Relaxed structures from a DFT study of these cases:
- Ga in place of one Mo atom in the top plane of the Mo(111) surface
- Ga in place of one Mo atom 0.7 Å below the Mo(111) surface
- Ga in place of one Mo atom 2.5 Å below the Mo(111) surface
- Ga in place of one Mo atom 5.2 Å below the Mo(111) surface

They can include metastable forms, forms that only their symmetry keeps from distorting, and reference structures, such as a clean host or a free molecule. Many lattices were held, and may come from another functional. Learned potentials proposed many of the starting structures, and made any amorphous part.

A slab (1 Ga and 35 Mo atoms), relaxed in rev-vdW-DF2 with the first 9 atoms held:
36
Lattice="7.7127 0 0 -3.8564 6.6794 0 0 0 23.5" pbc="T T F"
Mo 2.571 0 5.5
Mo -1.286 2.227 5.5
Mo 2.571 4.453 5.5
Mo 5.142 0 6.409
Mo 1.286 2.227 6.409
Mo -2.571 4.453 6.409
Mo 0 0 7.318
Mo 3.856 2.227 7.318
Mo 0 4.453 7.318
Mo 2.573 0.004 8.081
Mo 6.423 2.226 8.081
Mo 2.573 4.449 8.081
Mo 5.14 0.003 9.059
Mo 1.289 2.227 9.059
Mo 5.14 4.45 9.059
Mo 0 0 9.956
Mo 3.856 2.227 9.975
Mo 0 4.453 9.957
Mo -1.275 2.227 10.897
Mo 2.565 4.462 10.897
Mo -1.291 6.67 10.897
Mo 1.267 2.227 11.812
Mo -2.562 4.469 11.812
Mo 1.295 6.663 11.812
Mo 3.856 2.227 12.645
Mo 0 0 12.717
Mo 0 4.453 12.718
Mo 2.602 0.054 13.659
Mo 6.365 2.227 13.659
Mo 2.602 4.399 13.66
Mo 1.249 2.226 14.432
Mo -2.552 4.485 14.432
Mo 1.303 6.648 14.432
Mo 0 0 15.155
Mo 0 4.453 15.155
Ga 3.856 2.227 15.304

A slab (1 Ga and 35 Mo atoms), relaxed in rev-vdW-DF2 with the first 9 atoms held:
36
Lattice="7.7127 0 0 -3.8564 6.6794 0 0 0 23.5" pbc="T T F"
Mo 2.571 0 5.5
Mo -1.286 2.227 5.5
Mo 2.571 4.453 5.5
Mo 5.142 0 6.409
Mo 1.286 2.227 6.409
Mo -2.571 4.453 6.409
Mo 0 0 7.318
Mo 3.856 2.227 7.318
Mo 0 4.453 7.318
Mo 2.575 0 8.072
Mo 6.425 2.223 8.072
Mo 2.569 4.456 8.072
Mo 5.142 0 9.074
Mo 1.285 2.227 9.054
Mo -2.571 4.453 9.054
Mo 0.014 0 9.952
Mo 3.849 2.238 9.953
Mo -0.007 4.441 9.952
Mo 2.563 0 10.889
Mo -1.282 2.233 10.889
Mo 2.575 4.446 10.89
Mo 5.142 0 11.738
Mo 1.285 2.227 11.806
Mo -2.571 4.453 11.806
Mo 7.672 0 12.697
Mo 3.876 2.191 12.698
Mo 0.02 4.488 12.698
Mo 2.548 0 13.703
Mo -1.275 2.245 13.703
Mo 2.581 4.435 13.704
Mo 1.285 2.227 14.441
Mo -2.571 4.453 14.441
Ga 5.14 0.001 14.588
Mo 0.063 0 15.135
Mo 3.822 2.284 15.136
Mo -0.033 4.398 15.135

A slab (1 Ga and 35 Mo atoms), relaxed in rev-vdW-DF2 with the first 9 atoms held:
36
Lattice="7.7127 0 0 -3.8564 6.6794 0 0 0 23.5" pbc="T T F"
Mo 2.571 0 5.5
Mo -1.286 2.227 5.5
Mo 2.571 4.453 5.5
Mo 5.142 0 6.409
Mo 1.286 2.227 6.409
Mo -2.571 4.453 6.409
Mo 0 0 7.318
Mo 3.856 2.227 7.318
Mo 0 4.453 7.318
Mo 2.571 0 8.072
Mo -1.285 2.227 8.072
Mo 2.571 4.453 8.072
Mo 5.147 0.008 9.058
Mo 1.29 2.218 9.058
Mo 5.132 4.453 9.058
Mo 0 4.453 9.948
Mo 0 0 9.953
Mo 3.856 2.227 9.952
Mo -1.276 2.243 10.91
Mo 2.551 4.453 10.91
Mo -1.276 6.662 10.91
Mo 5.16 0.032 11.788
Mo 1.304 2.195 11.788
Mo 5.106 4.453 11.788
Ga 0 4.453 12.636
Mo 0 0 12.698
Mo 3.856 2.227 12.699
Mo 2.567 0.007 13.738
Mo 6.423 2.22 13.737
Mo 2.578 4.454 13.738
Mo 1.268 2.256 14.409
Mo -2.537 4.453 14.409
Mo 1.269 6.651 14.41
Mo 0.001 0 15.134
Mo 3.856 2.227 15.135
Mo 0.002 4.455 15.23

A slab (1 Ga and 35 Mo atoms), relaxed in rev-vdW-DF2 with the first 9 atoms held:
36
Lattice="7.7127 0 0 -3.8564 6.6794 0 0 0 23.5" pbc="T T F"
Mo 2.571 0 5.5
Mo -1.286 2.227 5.5
Mo 2.571 4.453 5.5
Mo 5.142 0 6.409
Mo 1.286 2.227 6.409
Mo -2.571 4.453 6.409
Mo 0 0 7.318
Mo 3.856 2.227 7.318
Mo 0 4.453 7.318
Mo 2.574 0.005 8.09
Mo 6.422 2.226 8.09
Mo 2.574 4.448 8.09
Mo 1.277 2.226 9.023
Mo -2.567 4.46 9.023
Mo 1.29 6.672 9.024
Mo 0 0 9.962
Ga 3.856 2.226 10.019
Mo 0 4.453 9.961
Mo -1.243 2.226 10.884
Mo 2.55 4.489 10.884
Mo -1.306 6.643 10.884
Mo 5.13 0.021 11.787
Mo 1.31 2.226 11.787
Mo 5.13 4.431 11.787
Mo 0 0 12.706
Mo 3.856 2.226 12.733
Mo 0 4.453 12.706
Mo -1.283 2.226 13.669
Mo 2.57 4.455 13.669
Mo -1.287 6.677 13.669
Mo 1.282 2.226 14.425
Mo -2.569 4.456 14.425
Mo 1.287 6.676 14.425
Mo 0 0 15.159
Mo 3.856 2.226 15.173
Mo 0 4.453 15.159
